Relaxed point defects in SeK2 (Fm-3m)

Each is one defect in a periodic cell, named by the atoms that it adds and removes. Nearby atoms may have rearranged, and its site needn't be the most stable one. Unless it was free, the lattice is the bulk crystal's, which may come from another functional.

As in place of one Se atom (AsK32Se15, charge +3), relaxed in r2SCAN+rVV10:
48
Lattice="-7.628 7.628 -7.628 7.628 7.628 -7.628 -7.628 -7.628 -7.628" pbc="T T T"
K -5.465 5.599 -20.719
K -5.442 9.659 -20.696
Se -7.531 3.816 -19.033
K -2.765 3.09 -18.016
K -2.624 12.303 -17.876
K -9.468 5.714 -17.167
K -9.545 1.906 -17.096
K -5.718 5.803 -17.06
K -5.708 9.448 -17.063
K -1.701 5.895 -16.952
K -1.718 9.356 -16.97
K -5.837 1.98 -16.925
Se -7.597 -0.008 -15.233
Se -11.414 3.802 -15.167
Se -3.808 3.938 -15.182
Se -7.607 7.622 -15.222
Se -3.812 11.303 -15.167
K -9.308 5.624 -13.457
K -1.946 2.056 -13.391
K -1.952 13.186 -13.372
K -5.645 -1.872 -13.317
K -9.436 -1.826 -13.344
K -9.437 1.821 -13.336
K -5.644 1.859 -13.318
K -5.691 5.758 -13.271
K -5.691 9.487 -13.269
K -1.879 5.789 -13.198
K -1.88 9.461 -13.197
Se -3.649 -0.004 -11.505
Se -7.557 -3.69 -11.432
Se -7.542 3.674 -11.437
Se 0.087 3.802 -11.412
Se -11.318 -0.021 -11.318
Se -3.878 7.625 -11.275
K -5.763 -5.572 -9.574
K -5.75 5.561 -9.58
K -5.571 -1.84 -9.504
K -5.571 1.834 -9.506
K -1.842 1.906 -9.543
K -1.916 5.714 -9.469
K 1.795 5.622 -9.307
Se -7.456 0 -7.455
Se -3.78 3.817 -7.53
K -1.671 1.981 -5.834
K -5.696 -1.966 -5.696
K -5.701 1.959 -5.7
Se -3.556 0.017 -3.563
As -1.86 0.111 -1.954

As in place of one Se atom (AsK32Se15, charge +2, atomic moments summing to 0.4 μB), relaxed in r2SCAN+rVV10:
48
Lattice="-7.628 7.628 -7.628 7.628 7.628 -7.628 -7.628 -7.628 -7.628" pbc="T T T"
K -9.501 5.707 -17.199
K -9.585 1.912 -17.127
K -5.759 5.807 -17.08
K -5.752 9.445 -17.078
K -5.768 1.992 -16.985
Se -3.865 4.041 -15.162
Se -3.862 11.214 -15.156
K -1.941 2.027 -13.539
K -1.944 13.221 -13.504
K -5.629 -1.857 -13.391
K -9.454 -1.82 -13.389
K -9.45 1.817 -13.38
K -5.623 1.859 -13.387
K -9.368 5.625 -13.375
K -5.761 5.769 -13.255
K -5.759 9.49 -13.25
K -1.938 5.804 -13.206
K -1.933 9.446 -13.206
K -13.115 -2.047 -13.114
K -13.104 2.046 -13.104
Se -3.628 -0.001 -11.565
Se -7.535 -3.583 -11.495
Se -7.529 3.584 -11.49
Se 0.054 3.812 -11.451
Se -11.38 -0.014 -11.379
Se 0.057 11.434 -11.446
Se -3.938 7.627 -11.257
K -10.073 -4.689 -10.073
K -9.955 4.763 -9.954
K -5.912 -5.6 -9.571
K -5.578 -1.824 -9.566
K -5.579 1.818 -9.561
K -1.871 1.912 -9.583
K -5.879 5.594 -9.572
K -1.945 5.707 -9.501
K -9.391 -1.697 -9.391
K -9.412 1.692 -9.411
K 1.88 5.625 -9.369
Se 0.034 7.624 -7.688
Se -3.824 -3.815 -7.574
Se -0.058 -0.005 -7.593
Se -3.82 3.806 -7.57
Se -7.484 0.005 -7.483
K -1.728 1.993 -5.768
K -5.717 -1.954 -5.717
K -5.709 1.945 -5.708
Se -3.212 0.003 -3.218
As -1.477 0.071 -1.49
